Relaxed crystal structures

Gd3RuO7 (Cmcm), relaxed in r2SCAN+rVV10:
{"group": "Cmcm", "cell": {"a": 10.614, "b": 7.242, "c": 7.386}, "sites": [["Gd", "4a", 0, 0, 0], ["Gd", "8g", 0.223, 0.3039, 0.25], ["Ru", "4b", 0, 0.5, 0], ["O", "4c", 0, 0.4119, 0.25], ["O", "8g", 0.1318, 0.0272, 0.25], ["O", "16h", 0.1273, 0.3119, 0.5413]]}

Cr2HfO8 (Cmcm), relaxed in r2SCAN+rVV10:
{"group": "Cmcm", "cell": {"a": 14.715, "b": 4.009, "c": 11.702}, "sites": [["Hf", "4a", 0, 0, 0], ["O", "4b", 0, 0.5, 0], ["Cr", "8g", 0.1021, 0.25, 0.25], ["O", "4c", 0, 0.4794, 0.25], ["O", "8g", 0.1858, 0.4866, 0.25], ["O", "16h", 0.099, 0.0225, 0.1329]]}

V2WO8 (Cmcm), relaxed in r2SCAN+rVV10:
{"group": "Cmcm", "cell": {"a": 12.098, "b": 3.804, "c": 12.11}, "sites": [["W", "4a", 0, 0, 0], ["O", "4b", 0, 0.5, 0], ["V", "8g", 0.1366, 0.1573, 0.25], ["O", "4c", 0, 0.3272, 0.25], ["O", "8g", 0.1937, 0.5568, 0.25], ["O", "16h", 0.1111, 0.0085, 0.1117]]}

NaLiCr2O7 (Cmcm), relaxed in r2SCAN+rVV10:
{"group": "Cmcm", "cell": {"a": 12.663, "b": 6.048, "c": 9.322}, "sites": [["Li", "4a", 0, 0, 0], ["Na", "4b", 0, 0.5, 0], ["Cr", "8g", 0.1194, 0.3289, 0.25], ["O", "4c", 0, 0.4949, 0.25], ["O", "8g", 0.2128, 0.5013, 0.25], ["O", "16h", 0.1068, 0.1941, 0.1003]]}

Ta2WO8 (Cmcm), relaxed in r2SCAN+rVV10:
{"group": "Cmcm", "cell": {"a": 12.659, "b": 3.786, "c": 12.686}, "sites": [["W", "4a", 0, 0, 0], ["O", "4b", 0, 0.5, 0], ["Ta", "8g", 0.1391, 0.1202, 0.25], ["O", "4c", 0, 0.3257, 0.25], ["O", "8g", 0.1942, 0.5999, 0.25], ["O", "16h", 0.1064, 0.0039, 0.1065]]}

WSb2O8 (Cmcm), relaxed in r2SCAN+rVV10:
{"group": "Cmcm", "cell": {"a": 12.322, "b": 3.811, "c": 12.703}, "sites": [["W", "4a", 0, 0, 0], ["O", "4b", 0, 0.5, 0], ["Sb", "8g", 0.1387, 0.0905, 0.25], ["O", "4c", 0, 0.3369, 0.25], ["O", "8g", 0.1949, 0.5782, 0.25], ["O", "16h", 0.1127, -0.0009, 0.1032]]}

Ta2MoO8 (Cmcm), relaxed in r2SCAN+rVV10:
{"group": "Cmcm", "cell": {"a": 12.678, "b": 3.779, "c": 12.682}, "sites": [["Mo", "4a", 0, 0, 0], ["O", "4b", 0, 0.5, 0], ["Ta", "8g", 0.1391, 0.1208, 0.25], ["O", "4c", 0, 0.3259, 0.25], ["O", "8g", 0.1943, 0.6011, 0.25], ["O", "16h", 0.1058, 0.0045, 0.1066]]}

Nb2MoO8 (Cmcm), relaxed in r2SCAN+rVV10:
{"group": "Cmcm", "cell": {"a": 12.727, "b": 3.778, "c": 12.677}, "sites": [["Mo", "4a", 0, 0, 0], ["O", "4b", 0, 0.5, 0], ["Nb", "8g", 0.1388, 0.1221, 0.25], ["O", "4c", 0, 0.3257, 0.25], ["O", "8g", 0.1942, 0.6001, 0.25], ["O", "16h", 0.1053, 0.0048, 0.1068]]}

CdMnHf2O7 (Cmcm), relaxed in r2SCAN:
{"group": "Cmcm", "cell": {"a": 9.734, "b": 7.277, "c": 6.891}, "sites": [["Cd", "4a", 0, 0, 0], ["Hf", "8g", 0.2218, 0.2805, 0.25], ["Mn", "4b", 0, 0.5, 0], ["O", "4c", 0, 0.4014, 0.25], ["O", "8g", 0.1521, 0.0132, 0.25], ["O", "16h", 0.1368, 0.32, 0.5374]]}

NaHf2RuO7 (Cmcm), relaxed in r2SCAN:
{"group": "Cmcm", "cell": {"a": 9.962, "b": 7.318, "c": 7.057}, "sites": [["Na", "4a", 0, 0, 0], ["Hf", "8g", 0.2261, 0.2688, 0.25], ["Ru", "4b", 0, 0.5, 0], ["O", "4c", 0, 0.3947, 0.25], ["O", "8g", 0.1673, 0.0078, 0.25], ["O", "16h", 0.1364, 0.3162, 0.5351]]}

CdNiHf2O7 (Cmcm), relaxed in r2SCAN:
{"group": "Cmcm", "cell": {"a": 9.629, "b": 7.259, "c": 6.88}, "sites": [["Cd", "4a", 0, 0, 0], ["Hf", "8g", 0.2212, 0.282, 0.25], ["Ni", "4b", 0, 0.5, 0], ["O", "4c", 0, 0.4037, 0.25], ["O", "8g", 0.1526, 0.0128, 0.25], ["O", "16h", 0.1357, 0.3193, 0.5337]]}

CaNiHf2O7 (Cmcm), relaxed in r2SCAN+rVV10:
{"group": "Cmcm", "cell": {"a": 9.717, "b": 7.135, "c": 6.911}, "sites": [["Ca", "4a", 0, 0, 0], ["Hf", "8g", 0.2216, 0.2849, 0.25], ["Ni", "4b", 0, 0.5, 0], ["O", "4c", 0, 0.404, 0.25], ["O", "8g", 0.1546, 0.0151, 0.25], ["O", "16h", 0.1338, 0.3141, 0.5327]]}

CdNiTi2O7 (Cmcm), relaxed in r2SCAN:
{"group": "Cmcm", "cell": {"a": 9.417, "b": 6.96, "c": 6.634}, "sites": [["Cd", "4a", 0, 0, 0], ["Ti", "8g", 0.2178, 0.2746, 0.25], ["Ni", "4b", 0, 0.5, 0], ["O", "4c", 0, 0.3941, 0.25], ["O", "8g", 0.1665, 0.0091, 0.25], ["O", "16h", 0.1372, 0.3104, 0.5302]]}

TlAlHf2O7 (Cmcm), relaxed in r2SCAN+rVV10:
{"group": "Cmcm", "cell": {"a": 9.849, "b": 7.159, "c": 6.799}, "sites": [["Tl", "4a", 0, 0, 0], ["Hf", "8g", 0.2178, 0.2949, 0.25], ["Al", "4b", 0, 0.5, 0], ["O", "4c", 0, 0.4016, 0.25], ["O", "8g", 0.1442, 0.0211, 0.25], ["O", "16h", 0.138, 0.3162, 0.5438]]}

CdMnSn2O7 (Cmcm), relaxed in r2SCAN:
{"group": "Cmcm", "cell": {"a": 10.015, "b": 7.231, "c": 6.851}, "sites": [["Cd", "4a", 0, 0, 0], ["Sn", "8g", 0.2375, 0.2665, 0.25], ["Mn", "4b", 0, 0.5, 0], ["O", "4c", 0, 0.4411, 0.25], ["O", "8g", 0.1547, 0.0083, 0.25], ["O", "16h", 0.1334, 0.311, 0.5198]]}

CdPdHf2O7 (Cmcm), relaxed in r2SCAN+rVV10:
{"group": "Cmcm", "cell": {"a": 9.846, "b": 7.385, "c": 6.934}, "sites": [["Cd", "4a", 0, 0, 0], ["Hf", "8g", 0.2224, 0.2764, 0.25], ["Pd", "4b", 0, 0.5, 0], ["O", "4c", 0, 0.3776, 0.25], ["O", "8g", 0.1558, 0.0113, 0.25], ["O", "16h", 0.1389, 0.3106, 0.5358]]}

CdPdSn2O7 (Cmcm), relaxed in r2SCAN+rVV10:
{"group": "Cmcm", "cell": {"a": 9.961, "b": 7.275, "c": 6.944}, "sites": [["Cd", "4a", 0, 0, 0], ["Sn", "8g", 0.2293, 0.2694, 0.25], ["Pd", "4b", 0, 0.5, 0], ["O", "4c", 0, 0.3845, 0.25], ["O", "8g", 0.1571, 0.0072, 0.25], ["O", "16h", 0.1361, 0.3054, 0.5283]]}
